Relaxed crystal structures

La3MoO6 (R-3), relaxed in r2SCAN+U+rVV10:
{"group": "R-3", "cell": {"a": 10.107, "c": 11.072}, "sites": [["La", "18f", 0.0422, 0.2672, 0.1977], ["Mo", "3a", 0, 0, 0], ["Mo", "3b", 0, 0, 0.5], ["O", "18f", 0.0282, 0.1864, 0.8896], ["O", "18f", 0.0332, 0.2046, 0.4043]]}

SnMoO4 (P213), relaxed in r2SCAN+U+rVV10:
{"group": "P2_13", "cell": {"a": 7.206}, "sites": [["Sn", "4a", 0.8448, 0.8448, 0.8448], ["Mo", "4a", 0.1634, 0.1634, 0.1634], ["O", "4a", 0.3039, 0.3039, 0.3039], ["O", "12b", 0.8698, 0.781, 0.5502]]}

Na2MoO4 (Fd-3m), relaxed in r2SCAN+U+rVV10:
{"group": "Fd-3m", "origin": 2, "cell": {"a": 9.019}, "sites": [["Na", "16d", 0.5, 0.5, 0.5], ["Mo", "8a", 0.125, 0.125, 0.125], ["O", "32e", 0.2385, 0.2385, 0.2385]]}

K2MoO4 (Fd-3m), relaxed in r2SCAN+U+rVV10:
{"group": "Fd-3m", "origin": 2, "cell": {"a": 9.859}, "sites": [["K", "16d", 0.5, 0.5, 0.5], ["Mo", "8a", 0.125, 0.125, 0.125], ["O", "32e", 0.2289, 0.2289, 0.2289]]}

Al2Mo3O12 (Ia-3d), relaxed in r2SCAN+U+rVV10:
{"group": "Ia-3d", "cell": {"a": 12.343}, "sites": [["Al", "16a", 0, 0, 0], ["Mo", "24d", 0.375, 0, 0.25], ["O", "96h", 0.9605, 0.0412, 0.1429]]}

Li2MoO4 (Fd-3m), relaxed in r2SCAN+U+rVV10:
{"group": "Fd-3m", "origin": 2, "cell": {"a": 8.372}, "sites": [["Li", "16d", 0.5, 0.5, 0.5], ["Mo", "8a", 0.125, 0.125, 0.125], ["O", "32e", 0.2473, 0.2473, 0.2473]]}

BaMoO4 (Ia-3d), relaxed in r2SCAN+U+rVV10:
{"group": "Ia-3d", "cell": {"a": 13.97}, "sites": [["Ba", "24c", 0.125, 0, 0.25], ["Mo", "24d", 0.375, 0, 0.25], ["O", "96h", 0.9536, 0.064, 0.1739]]}

Y2Mo2O7 (I41/a), relaxed in r2SCAN+U+rVV10:
{"group": "I4_1/a", "origin": 2, "cell": {"a": 7.27, "c": 10.251}, "sites": [["Y", "8c", 0, 0, 0], ["Mo", "8d", 0, 0, 0.5], ["O", "4a", 0, 0.25, 0.125], ["O", "8e", 0, 0.25, 0.4126], ["O", "16f", 0.2106, 0.0335, 0.6332]]}

Cs2MoO4 (Pnma), relaxed in r2SCAN+U+rVV10:
{"group": "Pnma", "cell": {"a": 8.461, "b": 6.433, "c": 11.496}, "sites": [["Cs", "4c", 0.6676, 0.25, 0.4116], ["Cs", "4c", 0.9862, 0.25, 0.7049], ["Mo", "4c", 0.2272, 0.25, 0.4222], ["O", "4c", 0.0186, 0.25, 0.4151], ["O", "4c", 0.2916, 0.25, 0.5691], ["O", "8d", 0.3026, 0.0248, 0.3533]]}
